Relaxed structures from a DFT study of one Hf atom on free-standing monolayer 1T-ZrS2 with two S vacancies, one in each face and as close as they can be

They can include metastable forms and reference structures, such as a clean host or a free molecule. Learned potentials proposed many of the starting structures, and made any amorphous part.

A slab (HfS30Zr16, net moment 2 μB), relaxed in r2SCAN+rVV10:
47
Lattice="14.7135 0 0 -7.3568 12.7423 0 0 0 17" pbc="T T F"
S 0.85 2.651 6.495
S 8.565 2.718 6.485
S -2.645 8.812 6.465
S -0.814 5.797 6.634
S 2.851 5.769 6.604
S 10.259 5.777 6.602
S 1.02 8.961 6.596
S -0.914 12.244 6.568
S 12.092 2.648 6.666
S 6.557 5.856 6.667
S 4.682 9.089 6.735
S 2.941 12.143 6.705
S 4.605 2.514 6.752
S 8.409 9.101 6.766
S -4.51 12.227 6.799
Zr 6.804 1.743 7.748
Zr -2.603 10.799 7.771
Zr 2.497 1.734 7.988
Zr 2.81 7.821 8.009
Zr 0.871 11.112 7.986
Zr 10.33 1.578 8.106
Zr -2.614 4.742 8.142
Zr 4.73 4.746 8.056
Zr 8.47 4.826 8.126
Zr -4.457 7.783 8.091
Zr -0.786 7.828 8.064
Zr 6.522 7.946 8.138
Zr 0.988 4.729 8.153
Zr -0.83 1.882 8.294
Zr -6.035 10.993 8.372
Zr 4.384 10.961 8.375
S 8.282 0.548 9.386
S 6.566 3.599 9.442
S 12.14 0.483 9.522
S 4.671 6.873 9.53
S -0.899 10.074 9.457
S 6.533 10.175 9.499
S 2.977 3.739 9.642
S 10.201 3.659 9.579
S -2.638 6.904 9.584
S 1.023 6.869 9.575
S 8.369 6.902 9.575
S -4.261 10.026 9.628
S 2.643 9.971 9.636
S 0.987 0.449 9.692
S -0.901 3.873 9.808
Hf 1.034 2.687 10.535

A slab (HfS30Zr16, net moment 2 μB), relaxed in r2SCAN+rVV10:
47
Lattice="14.7135 0 0 -7.3568 12.7423 0 0 0 17" pbc="T T F"
S -4.532 12.162 6.555
S 4.678 2.689 6.837
S 8.282 8.931 6.817
S -2.735 8.991 6.847
S 0.797 2.634 6.916
S -0.96 5.805 6.947
S 2.758 5.818 6.924
S 10.075 5.818 6.929
S -0.86 12.231 6.851
S 8.312 2.646 7.002
S 11.963 2.617 7.006
S 6.41 5.846 6.965
S 0.934 9.025 6.96
S 4.546 9.12 7.04
S 2.816 12.185 7.091
Zr 2.759 1.455 8.067
Zr -6.182 11.1 8.157
Zr 0.95 4.769 8.349
Zr -0.984 7.981 8.303
Zr -4.616 8.051 8.331
Zr -2.801 11.187 8.275
Zr 6.336 1.554 8.372
Zr 4.608 4.704 8.417
Zr 8.242 4.787 8.425
Zr 11.86 4.899 8.377
Zr 2.713 7.858 8.403
Zr 6.464 7.988 8.363
Zr 0.76 11.15 8.366
Zr 10.014 1.597 8.51
Zr -1.001 1.843 8.493
Zr 4.309 10.995 8.693
S 6.572 10.326 9.609
S 2.697 3.529 9.729
S 12.087 0.502 9.827
S 4.523 0.561 9.823
S -2.762 6.924 9.837
S 0.883 6.86 9.806
S 4.605 6.892 9.815
S 8.256 6.953 9.833
S -4.594 10.113 9.845
S -1.018 10.092 9.809
S 8.235 0.495 9.885
S 6.406 3.702 9.865
S 10.099 3.748 9.881
S -0.912 3.756 9.91
S 2.598 9.983 9.995
Hf -4.993 12.414 10.445

A slab (HfS30Zr16), relaxed in r2SCAN+rVV10:
47
Lattice="14.7135 0 0 -7.3568 12.7423 0 0 0 17" pbc="T T F"
S 0.941 2.626 6.774
S 4.714 2.724 6.824
S 11.851 2.692 6.798
S -0.929 5.833 6.828
S 8.255 8.921 6.798
S -2.772 9.025 6.829
S -4.614 12.248 6.774
S 8.289 2.666 6.922
S 6.452 5.849 6.922
S 10.121 5.846 6.865
S 2.826 5.862 6.853
S 0.953 9.047 6.863
S 4.605 9.105 6.92
S 2.829 12.181 6.92
S -0.869 12.262 6.853
Zr 2.943 1.702 8.092
Zr -0.972 1.761 8.107
Zr -6.319 11.023 8.107
Zr 0.944 4.821 8.235
Zr -0.917 7.968 8.235
Zr -2.711 11.153 8.236
Zr 11.917 4.807 8.322
Zr 10.119 7.921 8.323
Zr 2.77 7.96 8.299
Zr 0.919 11.164 8.3
Zr 6.543 1.6 8.39
Zr 10.171 1.576 8.356
Zr 8.287 4.787 8.378
Zr 4.655 4.871 8.389
Zr 6.448 8.023 8.355
Zr 4.477 11.082 8.537
S 4.52 0.55 9.678
S -0.847 3.62 9.705
S 2.734 3.643 9.678
S -2.726 6.923 9.749
S 0.905 6.883 9.709
S -0.946 10.088 9.709
S -4.648 10.203 9.705
S 8.284 0.506 9.824
S 12.049 0.609 9.798
S 6.46 3.732 9.826
S 10.157 3.735 9.804
S 4.578 6.925 9.823
S 8.311 6.932 9.804
S 6.55 10.133 9.797
S 2.724 10.07 9.895
Hf 6.909 12.486 10.226

A slab (HfS30Zr16), relaxed in r2SCAN+rVV10:
47
Lattice="14.7135 0 0 -7.3568 12.7423 0 0 0 17" pbc="T T F"
S 11.174 3.045 6.564
Zr -1.101 3.131 6.819
S 13.309 0.3 6.877
S -0.933 5.661 7.132
S 4.715 8.973 7.103
S 2.662 12.23 7.06
S 7.83 2.713 7.155
S 6.271 5.679 7.194
S 9.814 6.028 7.164
S 0.947 8.954 7.207
S 1.209 2.408 7.316
S 2.782 5.721 7.265
S 4.595 2.549 7.437
S -2.809 8.969 7.371
S -0.949 12.171 7.402
S 8.191 9.191 7.505
S -4.455 12.101 7.482
Zr 4.596 11.157 8.146
Zr 9.761 1.811 8.181
Zr 11.622 4.825 8.446
Zr 6.418 7.642 8.553
Zr -0.898 7.715 8.62
Zr 2.738 7.879 8.641
Zr 0.984 4.67 8.686
Zr 0.955 11.055 8.696
Zr 8.104 4.776 8.784
Zr 10.09 7.843 8.846
Hf -0.365 1.044 8.875
Zr 2.897 1.502 8.936
Zr 4.555 4.668 8.895
Zr -2.581 10.97 8.875
Zr 6.386 1.518 8.981
Zr -6.065 11.067 8.984
S -1.183 3.279 9.453
S 3.051 10.196 9.899
S 8.483 0.526 10.025
S 10.082 3.552 9.967
S 6.346 11.647 10.007
S -2.755 6.778 10.107
S 0.978 6.837 10.105
S 4.618 6.953 10.14
S 8.172 6.905 10.227
S -0.732 9.895 10.176
S 2.707 3.64 10.347
S 6.404 3.653 10.341
S 4.634 0.389 10.416
S -4.499 9.995 10.436

A slab (HfS30Zr16), relaxed in r2SCAN+rVV10:
47
Lattice="14.7135 0 0 -7.3568 12.7423 0 0 0 17" pbc="T T F"
S 11.209 3.075 6.373
S 13.248 0.309 6.602
Zr -1.065 3.058 6.642
S 2.618 12.205 6.803
S 1.353 2.512 6.953
S 7.899 2.739 6.983
S -0.914 5.625 6.986
S 0.897 8.937 7.018
S 4.752 8.996 7.018
S 6.401 5.688 7.081
S 2.812 5.787 7.072
S 4.715 2.679 7.185
S 9.907 6.002 7.153
S -1.14 12.144 7.286
S -2.901 9.032 7.39
S 8.26 9.152 7.589
Zr 9.797 1.757 7.979
Zr 4.531 11.188 8.024
S -5.158 12.262 8.048
Hf -0.016 0.788 8.395
Zr 11.727 4.712 8.359
Zr 0.879 11.104 8.431
Zr 1.06 4.668 8.482
Zr 6.393 7.619 8.503
Zr -0.892 7.742 8.457
Zr 2.74 7.914 8.495
Zr 3.053 1.847 8.735
Zr 4.593 4.772 8.713
Zr 8.167 4.751 8.681
Zr 6.394 1.559 8.768
Zr 10.184 7.72 8.93
Zr -2.666 10.991 8.96
S -1.015 3 9.193
Zr 8.453 10.641 9.437
S 2.937 10.227 9.713
S 8.48 0.519 9.82
S 10.132 3.449 9.82
S 0.969 6.836 9.923
S 6.237 11.729 9.869
S -2.602 6.651 10.045
S 4.564 7.012 10.054
S -0.747 9.925 10.058
S 4.626 0.507 10.249
S 6.444 3.676 10.187
S 2.716 3.772 10.236
S 8.16 6.848 10.193
S -4.336 9.78 10.627

A slab (HfS30Zr16), relaxed in r2SCAN+rVV10:
47
Lattice="14.7135 0 0 -7.3568 12.7423 0 0 0 17" pbc="T T F"
Hf 0.937 0.547 6.539
S 0.941 2.861 7.189
S -4.477 12.134 7.302
S 6.303 12.223 7.335
S 4.575 2.741 7.412
S 8.071 2.799 7.372
S 4.579 8.91 7.4
S 8.24 9.008 7.417
S 11.923 2.648 7.451
S -0.987 5.879 7.501
S 2.757 5.897 7.515
S 10.048 5.864 7.546
S -2.786 9.012 7.504
S 0.893 9.04 7.535
S -0.933 12.257 7.501
S 2.777 12.283 7.533
S 6.375 5.866 7.563
Zr -0.797 1.803 8.65
Zr 9.794 1.775 8.644
Zr 2.774 1.654 8.721
Zr 4.582 10.913 8.695
Zr 8.253 11.097 8.73
Zr 0.885 4.771 8.914
Zr -2.822 11.178 8.941
Zr 6.292 1.618 8.983
Zr 4.525 4.805 9.024
Zr 11.909 4.829 8.956
Zr 8.188 4.871 9.039
Zr 2.657 7.918 9.031
Zr 6.433 7.942 8.996
Zr -4.599 8.007 8.964
Zr -0.959 7.984 8.96
Zr 0.855 11.189 8.954
S 8.292 0.629 10.31
S -0.94 3.615 10.34
S 10.096 3.627 10.318
S 2.824 10.159 10.325
S 6.395 10.238 10.311
S 4.465 0.562 10.355
S 2.68 3.638 10.351
S 6.376 3.729 10.441
S -2.794 6.909 10.422
S 0.864 6.882 10.435
S 4.569 6.941 10.445
S -0.947 10.126 10.392
S -4.704 10.156 10.352
S 8.26 6.969 10.461

A slab (HfS30Zr16), relaxed in r2SCAN+rVV10:
47
Lattice="14.7135 0 0 -7.3568 12.7423 0 0 0 17" pbc="T T F"
S 4.68 8.645 6.579
S 2.466 12.477 6.579
S 0.863 8.996 6.704
S 4.726 2.732 6.913
S -0.937 5.736 6.895
S 2.776 5.689 6.877
S -2.86 9.066 6.895
S -1.045 12.305 6.877
S 11.988 2.569 6.991
S 10.099 5.833 6.979
S 8.217 9.102 6.992
S 8.329 2.646 7.063
S 6.454 5.894 7.063
Zr 4.353 11.012 7.115
S 0.857 2.442 7.159
S -4.815 12.267 7.16
Zr 2.702 7.866 8.08
Zr 0.804 11.153 8.081
Zr -0.969 7.938 8.205
Zr 3.035 1.755 8.293
Zr 0.895 4.752 8.394
Zr 11.923 4.805 8.449
Zr 10.121 7.927 8.449
Zr -2.796 11.145 8.394
Zr 10.208 1.439 8.499
Zr 6.558 1.634 8.48
Zr 13.626 1.671 8.523
Zr 8.307 4.798 8.456
Zr 4.692 4.866 8.481
Zr 6.349 8.123 8.499
Zr 8.259 10.968 8.524
S 3.056 10.262 9.228
S 0.927 6.972 9.668
S -0.857 10.062 9.668
S 8.297 0.342 9.806
S 4.587 0.545 9.837
S 2.763 3.704 9.836
S -2.696 6.94 9.832
S 4.442 7.018 9.805
Hf 5.148 11.469 9.756
S -0.914 3.735 9.911
S 6.44 3.721 9.923
S 10.123 3.703 9.854
S 8.266 6.918 9.854
S -4.581 10.086 9.912
S 11.968 0.981 10.421
S 6.832 9.877 10.421

A slab (HfS30Zr16, net moment 2 μB), relaxed in r2SCAN+rVV10:
47
Lattice="14.7135 0 0 -7.3568 12.7423 0 0 0 17" pbc="T T F"
S 4.536 8.852 5.946
S 1.05 2.904 6.102
S 12.054 2.619 6.221
S 4.708 2.686 6.2
S 8.212 2.706 6.183
S 2.786 5.846 6.18
S 6.493 5.755 6.176
S 2.733 12.19 6.198
S -0.947 5.933 6.306
S 0.837 9.018 6.303
S 10.112 6.011 6.412
S -1.032 12.131 6.481
S -2.836 9.181 6.598
S 8.212 9.356 6.785
Zr 9.966 1.665 7.428
Zr -0.706 1.828 7.504
Zr 6.286 7.931 7.512
Zr 4.407 10.776 7.498
S 1.261 0.08 7.615
Zr 2.889 1.974 7.64
Zr -2.792 4.883 7.729
Zr 4.648 4.919 7.704
Zr 1.013 4.976 7.658
Zr 2.797 7.934 7.704
Zr 6.425 1.582 7.768
Zr 8.236 4.871 7.809
Zr -0.834 7.967 7.826
Zr 1.044 11.109 7.76
Zr -4.647 8.071 8.05
Zr -2.524 11.043 8.207
S 5.618 12.594 8.685
Zr 7.676 10.803 8.835
S 8.424 0.612 9.11
S -0.838 3.631 9.088
S 10.151 3.609 9.056
S 4.484 0.663 9.152
S 6.451 3.728 9.187
S 2.75 3.805 9.202
S 8.134 6.915 9.242
S -2.723 6.832 9.292
S 0.981 6.948 9.266
S 4.64 6.877 9.258
S 2.778 10.082 9.289
S -0.759 10.048 9.463
S -4.591 10.154 9.518
Hf 4.948 9.176 9.998
S 6.826 10.204 11.054

A slab (HfS30Zr16), relaxed in r2SCAN+rVV10:
47
Lattice="14.7135 0 0 -7.3568 12.7423 0 0 0 17" pbc="T T F"
S 2.587 12.303 6.285
S 4.769 8.801 6.423
S -0.93 5.836 6.524
S 2.83 5.809 6.509
S 0.878 8.958 6.498
S 0.991 2.632 6.63
S 12.052 2.633 6.568
S 8.219 2.659 6.592
S 4.586 2.665 6.687
S 6.502 5.942 6.727
S 10.093 5.919 6.668
S -1.069 12.173 6.684
S -2.834 9.123 6.808
S 8.284 9.295 7.087
Zr 4.332 10.944 7.512
Zr 10.079 1.565 7.899
Zr 2.801 7.95 7.928
Zr 1 11.124 7.871
Zr -2.772 4.826 8.028
Zr 0.984 4.947 7.952
Zr -0.824 7.909 8.01
Zr 6.464 1.571 8.105
Zr -0.867 1.896 8.099
Zr 8.282 4.777 8.144
Zr 4.685 4.91 8.079
Zr 2.83 1.939 8.24
Zr -4.545 7.888 8.28
Zr 6.336 8.029 8.344
Zr -2.442 10.982 8.412
Zr 8.201 10.68 9.07
S 12.109 0.313 9.231
S 0.931 0.382 9.164
S 8.38 0.496 9.427
S 10.189 3.619 9.433
S 2.767 10.104 9.397
S 4.506 0.518 9.501
S -0.889 3.796 9.539
S 0.989 6.946 9.489
S 6.441 3.703 9.554
S 2.748 3.868 9.618
S -2.642 6.826 9.56
S 4.477 6.907 9.618
S -0.671 10.012 9.646
S 8.337 6.779 9.657
S -4.35 9.958 9.921
Hf 4.966 10.788 10.2
S 6.877 9.434 10.715

A slab (HfS30Zr16), relaxed in r2SCAN+rVV10:
47
Lattice="14.7135 0 0 -7.3568 12.7423 0 0 0 17" pbc="T T F"
S 1.629 12.469 6.174
S 11.962 3.022 6.324
S 1.104 2.728 6.634
S 8.209 2.964 6.61
S -0.734 6.054 6.789
Zr 3.269 10.659 6.802
S 3.015 5.904 6.972
S 10.061 6.146 6.995
S 1.194 9.113 7.031
S 5.088 8.896 7.103
S 4.479 2.483 7.176
S 6.513 5.875 7.189
S 4.865 12.667 7.176
Zr 10.146 1.605 7.496
S -2.761 9.211 7.474
S -1.415 12.211 7.57
Zr -0.927 1.964 7.698
S 8.273 9.621 7.896
Zr 6.73 1.791 8.146
Zr -2.694 4.971 8.093
Zr 1.024 4.949 8.247
Zr 0.865 11.329 8.435
Zr 2.539 1.77 8.526
Zr 4.681 4.723 8.546
Zr 8.451 4.853 8.467
Zr -0.636 7.957 8.474
Zr 3.043 7.967 8.533
Hf 5.94 10.816 8.542
Zr 6.518 7.745 8.901
Zr -4.438 7.89 8.877
S 0.224 0.198 9.078
S 3.327 10.464 9.326
Zr -2.47 10.804 9.323
S 10.394 3.454 9.361
S 8.7 0.786 9.496
S -0.895 3.641 9.453
S 6.58 3.537 9.877
S 2.639 3.698 9.929
S -2.465 6.707 9.918
S 1.137 6.838 9.878
Zr -6.026 10.845 9.997
S -4.031 12.672 10.051
S 4.649 6.717 10.172
S 8.458 6.653 10.208
S -0.412 9.963 10.242
S -4.111 9.508 10.826
S 6.534 9.888 10.765

A slab (HfS30Zr16), relaxed in r2SCAN+rVV10:
47
Lattice="14.7135 0 0 -7.3568 12.7423 0 0 0 17" pbc="T T F"
S 1.805 12.509 6.27
S 11.975 2.892 6.402
S 1.086 2.849 6.579
S 8.262 2.963 6.673
S -0.788 6.019 6.816
S 4.602 2.64 6.937
S 2.985 5.966 6.947
S 10.099 6.045 7.019
S 1.156 9.149 7.055
S 6.571 5.986 7.185
S 5.007 8.975 7.242
Zr 3.27 10.829 7.329
S -1.471 12.276 7.335
S -2.714 9.153 7.385
Zr -0.926 1.91 7.717
S 8.416 9.378 7.7
Zr 10.133 1.578 7.751
S -6.594 12.712 8.049
Zr 6.704 1.799 8.123
Zr 2.723 1.804 8.232
Zr -2.719 4.92 8.172
Zr 1.028 4.924 8.206
Hf 6.398 10.847 8.168
S 4.729 12.73 8.329
Zr 4.695 4.771 8.485
Zr 8.425 4.818 8.493
Zr -0.701 7.96 8.481
Zr 0.677 11.335 8.511
Zr 2.951 7.929 8.61
Zr -4.436 7.941 8.817
Zr 6.558 7.76 8.964
Zr -2.468 10.915 9.143
S -0.82 3.501 9.493
S 10.354 3.509 9.529
S 8.515 0.784 9.606
S 2.808 10.249 9.69
Zr -5.843 10.825 9.743
S 2.704 3.629 9.787
S 6.526 3.577 9.859
S -2.452 6.657 9.931
S 1.07 6.801 9.88
S 3.345 0.029 9.955
S 8.468 6.663 10.195
S 4.623 6.767 10.17
S -0.577 9.869 10.237
S 6.563 10.11 10.46
S -4.015 9.534 10.73

A slab (HfS30Zr16), relaxed in r2SCAN+rVV10:
47
Lattice="14.7135 0 0 -7.3568 12.7423 0 0 0 17" pbc="T T F"
S 1.031 2.982 6.265
S 11.875 2.626 6.535
S 4.725 2.748 6.566
S -0.974 6 6.603
S 8.176 2.716 6.673
S 2.877 6.03 6.757
S 10.008 5.987 6.809
S 6.448 6.044 6.919
S 1.015 9.109 6.91
S -2.864 9.163 6.928
S -0.848 12.094 6.93
Hf 6.25 11.246 7.105
S 4.71 9.234 7.318
S 8.038 9.359 7.325
S 3.313 12.098 7.428
S -6.165 12.64 7.369
Zr -0.743 1.794 7.557
Zr 2.818 1.858 7.762
Zr 9.925 1.729 7.98
Zr 0.938 4.933 7.954
Zr -2.781 4.837 8.05
Zr 6.378 1.563 8.202
Zr 4.651 4.852 8.243
Zr -0.9 7.952 8.194
Zr 8.244 4.883 8.304
Zr 10.047 8.056 8.422
Zr 1.101 11.131 8.418
Zr 2.748 7.967 8.461
Zr -2.509 11.02 8.535
Zr 6.398 7.858 8.746
S -0.881 3.569 9.297
S 6.102 12.715 9.295
S 4.289 0.598 9.389
S 2.623 3.61 9.43
Zr 4.539 10.734 9.384
Zr 8.012 10.909 9.365
S 10.187 3.631 9.537
S 8.324 0.659 9.645
S -2.714 6.812 9.625
S 6.396 3.665 9.671
S 0.81 6.773 9.671
S 4.439 6.665 9.917
S -0.828 10.007 9.877
S 8.392 6.749 9.953
S -4.425 10.055 10.019
S 2.397 9.833 10.218
S 6.382 9.593 10.735

A slab (HfS30Zr16), relaxed in r2SCAN+rVV10:
47
Lattice="14.7135 0 0 -7.3568 12.7423 0 0 0 17" pbc="T T F"
S 0.855 2.952 6.464
S 4.671 2.742 6.572
Hf 6.684 10.693 6.659
S 8.143 2.734 6.799
S -1.013 5.973 6.809
S 2.852 6.01 6.762
S 11.878 2.573 6.852
S 6.494 5.959 6.913
S 10.074 5.96 7.024
S 0.973 9.109 6.975
S 4.76 9.193 7.048
S -0.909 12.059 7.006
S -2.819 9.081 7.14
S 8.307 9.093 7.346
S 3.118 12.233 7.31
S -6.41 12.615 7.255
Zr 2.785 1.87 7.766
Zr -0.826 1.795 7.966
Zr 0.976 4.963 8.064
Zr 9.801 1.749 8.194
Zr 4.659 4.876 8.246
Zr 6.296 1.547 8.26
Zr 11.914 4.784 8.323
Zr 8.205 4.868 8.45
Zr -0.827 7.94 8.37
Zr 2.868 8.023 8.396
Zr 1.113 11.155 8.471
Zr -4.565 7.925 8.71
Zr 6.409 7.904 8.652
Zr -2.482 10.986 8.684
Zr 4.73 10.987 8.924
Zr 7.965 10.914 9.25
S 4.164 0.557 9.394
S 2.664 3.595 9.462
S -0.789 3.653 9.539
S 6.32 3.658 9.732
S 13.53 0.121 9.825
S 8.19 0.62 9.769
S 10.137 3.642 9.781
S 0.973 6.822 9.751
S 4.467 6.709 9.89
S -2.641 6.783 9.898
S -0.751 10.025 10.017
S 2.69 9.97 10.05
S 8.315 6.735 10.073
S -4.497 10.105 10.086
S 6.281 9.657 10.536

A slab (HfS30Zr16), relaxed in r2SCAN+rVV10:
47
Lattice="14.7135 0 0 -7.3568 12.7423 0 0 0 17" pbc="T T F"
S 1.225 2.992 6.437
S 11.657 2.709 6.737
S 4.783 2.727 6.812
S -0.931 5.897 6.906
S 2.879 5.995 6.948
S 6.573 5.815 6.993
S 8.303 2.623 7.082
S 10.112 5.839 7.059
S 1.008 9.013 7.096
S -0.92 12.082 7.095
S -2.76 9.041 7.157
S 2.833 12.146 7.197
S 8.316 9.1 7.342
Zr -0.845 1.937 7.391
S 4.83 9.234 7.422
Zr 2.872 1.954 8.1
Zr 0.99 4.87 8.222
S 0.938 0.222 8.296
Zr 6.469 1.535 8.441
Zr -2.728 4.729 8.377
Zr 4.667 4.79 8.421
Zr 6.469 7.649 8.545
Zr -0.828 7.851 8.491
Zr 10.186 1.544 8.554
Zr 8.331 4.648 8.59
Zr -4.454 7.772 8.639
Zr 2.807 7.955 8.575
Zr 0.94 11.105 8.579
Zr -2.47 10.939 8.735
Zr 4.377 11.182 8.911
Zr 8.418 10.683 9.136
S -0.759 3.255 9.526
S 4.332 0.517 9.604
S 2.71 3.678 9.765
S 6.42 3.646 9.927
S 10.235 3.715 9.938
S 0.984 6.776 9.914
S 8.183 0.528 9.968
Hf 13.701 0.691 9.97
S -2.605 6.726 9.994
S 4.635 6.818 10.012
S 8.312 6.846 10.063
S -0.797 9.926 10.122
S 2.658 10.026 10.203
S -4.333 9.916 10.265
S 11.389 0.527 10.563
S 6.452 10.928 10.561

A slab (HfS30Zr16), relaxed in r2SCAN+rVV10:
47
Lattice="14.7135 0 0 -7.3568 12.7423 0 0 0 17" pbc="T T F"
S -4.341 12.361 6.599
S 0.911 2.653 6.824
S 4.82 2.74 6.943
S 8.167 8.762 6.861
S -0.992 5.86 7.006
S 2.823 5.861 6.987
S -2.842 9.047 7.037
S 0.912 9.062 7.046
S -0.84 12.273 7.046
S 11.88 2.651 7.084
S 10.076 5.828 7.112
S 4.601 9.049 7.096
S 8.374 2.642 7.238
S 6.501 5.793 7.155
S 2.858 12.227 7.23
Zr -6.285 11.123 7.477
Zr 2.95 1.717 8.055
Zr -0.892 1.803 8.286
Zr 0.941 4.857 8.344
Zr -2.725 11.227 8.352
Zr 4.64 4.829 8.545
Zr 2.706 7.924 8.498
Zr 10.055 7.937 8.473
Zr -0.971 7.995 8.453
Zr 0.906 11.119 8.547
Zr 6.531 1.585 8.624
Zr -2.795 4.844 8.558
Zr 6.405 7.952 8.565
Zr 10.151 1.586 8.688
Zr 8.285 4.769 8.721
Zr 4.481 10.959 8.686
S -5.083 10.546 9.609
S 4.418 0.578 9.787
S 2.698 3.577 9.754
S -0.811 3.644 9.86
S 0.855 6.853 9.884
S -1.035 10.128 9.908
S 12.478 0.406 9.962
S 4.506 6.845 9.998
S -2.795 6.978 9.959
S 8.302 6.989 10.027
Hf 7.327 11.732 10
S 8.289 0.503 10.092
S 6.419 3.704 10.07
S 10.206 3.725 10.112
S 2.69 10.004 10.084
S 6.11 9.75 10.401

A slab (HfS30Zr16, net moment 2 μB), relaxed in r2SCAN+rVV10:
47
Lattice="14.7135 0 0 -7.3568 12.7423 0 0 0 17" pbc="T T F"
S 11.724 2.827 6.286
S 1.079 2.85 6.274
S 4.724 2.775 6.514
S -0.948 5.973 6.542
S 8.098 2.764 6.555
S 2.802 5.958 6.635
S 6.455 5.869 6.717
S 9.984 5.929 6.677
S 4.627 8.983 6.748
S -2.852 9.089 6.726
S 0.934 9.093 6.723
S -0.939 12.224 6.745
S 8.185 8.985 6.789
S -4.913 12.202 6.922
S 2.983 12.203 6.935
Zr -0.952 2.137 7.341
Zr 2.938 1.817 7.751
Zr 9.87 1.778 7.79
Zr -2.81 4.965 7.977
Zr 0.938 4.997 7.975
Zr 4.598 4.924 8.119
Zr -0.933 8.051 8.105
Zr 6.403 1.633 8.192
Zr 8.206 4.897 8.199
Zr 10.103 7.943 8.241
Zr -2.8 11.173 8.159
Zr 0.934 11.166 8.178
S 6.379 12.617 8.202
Zr 2.761 8.007 8.257
Zr 6.37 7.898 8.356
Zr 4.571 10.786 8.375
Zr 8.236 10.813 8.354
S -0.922 3.583 9.252
S 2.632 3.635 9.393
S 10.2 3.625 9.418
S 4.455 0.67 9.467
S 8.332 0.679 9.505
S 6.399 3.741 9.601
S -2.702 6.904 9.582
S 0.836 6.911 9.591
S -0.979 10.139 9.609
S -4.584 10.099 9.749
S 4.506 6.737 9.808
S 8.307 6.836 9.761
S 2.57 10.157 9.879
S 6.508 9.92 10.019
Hf 4.455 8.923 10.726

A slab (HfS30Zr16, net moment 2 μB), relaxed in r2SCAN+rVV10:
47
Lattice="14.7135 0 0 -7.3568 12.7423 0 0 0 17" pbc="T T F"
S 1.135 3.061 6.402
S 11.915 2.85 6.484
S 8.422 2.748 6.824
S 4.8 2.603 6.912
S -0.919 6.044 6.882
S 2.989 6.04 6.939
S 10.078 6 7.035
S 6.553 6.021 7.098
S 2.634 11.978 7.137
S 0.911 9.035 7.211
S -2.797 9.092 7.341
S -6.444 12.74 7.323
S 4.655 9.276 7.421
S -1.194 12.179 7.44
S 8.342 9.328 7.542
Zr -0.818 2.032 7.624
Hf 6.496 10.98 7.664
Zr 2.754 1.851 7.943
Zr 10.321 1.57 8.131
Zr 1.053 4.979 8.134
Zr 6.864 1.686 8.318
Zr -2.766 4.893 8.272
Zr 4.721 4.807 8.417
Zr 8.39 4.798 8.522
Zr -0.828 7.868 8.627
Zr 2.789 7.954 8.665
Zr 0.756 11.083 8.719
Zr 6.462 7.875 8.79
Zr 10.104 7.936 8.787
S 12.623 0.415 8.973
Zr -2.602 10.848 9.015
Zr 3.944 11.085 9.089
S -0.761 3.579 9.452
Zr -5.989 11.042 9.457
S 2.725 3.598 9.616
S 3.258 0.083 9.7
S 10.32 3.578 9.731
S 8.54 0.618 9.873
S 6.503 3.613 9.86
S -2.662 6.657 9.996
S 0.938 6.697 9.975
S 4.587 6.746 10.074
S 6.397 10.304 10.115
S 8.296 6.733 10.17
S -0.854 9.864 10.341
S 2.365 9.8 10.397
S -4.308 9.651 10.598

A slab (HfS30Zr16, net moment 2 μB), relaxed in r2SCAN+rVV10:
47
Lattice="14.7135 0 0 -7.3568 12.7423 0 0 0 17" pbc="T T F"
Hf 6.463 10.549 6.555
S 4.772 2.76 7.004
S 11.92 2.687 7.091
S -0.936 5.889 7.12
S 2.812 5.876 7.114
S 0.95 9.064 7.134
S 0.882 2.543 7.174
S 8.335 2.683 7.193
S 6.486 5.945 7.19
S 10.103 5.872 7.163
S -2.789 9.087 7.168
S 4.613 9.124 7.176
S 8.257 9.052 7.154
S -0.912 12.218 7.185
S 2.955 12.19 7.271
S -4.869 12.232 7.393
Zr 3.04 1.784 8.307
Zr 13.621 1.807 8.508
Zr 0.971 4.886 8.491
Zr 6.555 1.598 8.597
Zr -2.812 4.939 8.624
Zr 4.68 4.935 8.631
Zr -0.907 8.016 8.575
Zr 2.847 8.051 8.626
Zr 0.981 11.122 8.581
Zr -2.79 11.157 8.638
Zr 10.112 1.581 8.652
Zr 8.297 4.861 8.695
Zr 6.429 8.037 8.724
Zr 10.053 8.04 8.669
Zr 8.194 10.92 8.844
Zr 4.72 11.098 8.932
S 2.757 3.673 9.908
S 4.546 0.642 9.96
S -0.888 3.709 9.995
S 6.433 3.723 10.039
S 0.913 6.885 9.998
S -0.908 10.133 10.035
S 8.299 0.539 10.075
S 12.037 0.645 10.084
S 10.168 3.752 10.054
S -2.716 6.945 10.072
S 4.554 6.879 10.147
S 8.297 6.883 10.152
S -4.516 10.053 10.183
S 2.692 10.054 10.162
S 6.449 10.023 10.445

A slab (HfS30Zr16, net moment 2 μB), relaxed in r2SCAN+rVV10:
47
Lattice="14.7135 0 0 -7.3568 12.7423 0 0 0 17" pbc="T T F"
S 1.152 3.124 6.493
S -5.948 12.735 6.717
S 4.781 2.784 6.768
S 11.874 2.588 6.856
S -0.932 5.836 6.979
S 2.868 5.955 7.036
S -2.764 8.99 7.028
S -0.838 12.127 6.985
S 8.347 2.675 7.06
S 10.138 5.825 7.072
S 6.537 5.854 7.057
S 1.02 8.978 7.101
S 8.196 9.025 7.196
S 2.91 12.137 7.165
S 4.765 9.189 7.414
Zr -0.613 1.642 7.531
Zr 2.858 1.804 7.872
Zr 6.483 1.551 8.369
Zr 11.955 4.707 8.397
Zr 0.976 4.752 8.372
Zr 10.168 1.55 8.51
Zr 4.642 4.788 8.472
Zr -0.851 7.84 8.463
Zr 10.141 7.903 8.547
Zr -2.477 10.957 8.502
Zr 0.955 11.098 8.523
Zr 8.225 11.115 8.47
Zr 8.31 4.702 8.614
Zr 6.464 7.724 8.609
Zr 2.78 7.913 8.621
Zr 4.403 11.14 8.92
S 4.314 0.511 9.46
S -0.719 3.157 9.639
S 2.742 3.512 9.707
S -4.598 10.256 9.795
S 8.169 0.515 9.902
S 6.425 3.598 9.914
S -2.708 6.792 9.916
S 10.222 3.685 9.963
S 0.906 6.798 9.96
S -0.892 9.999 10.018
S 4.604 6.781 10.057
S 8.342 6.881 10.065
Hf 13.736 0.65 10.188
S 2.639 10.023 10.187
S 6.585 10.842 10.349
S 11.404 0.489 10.507
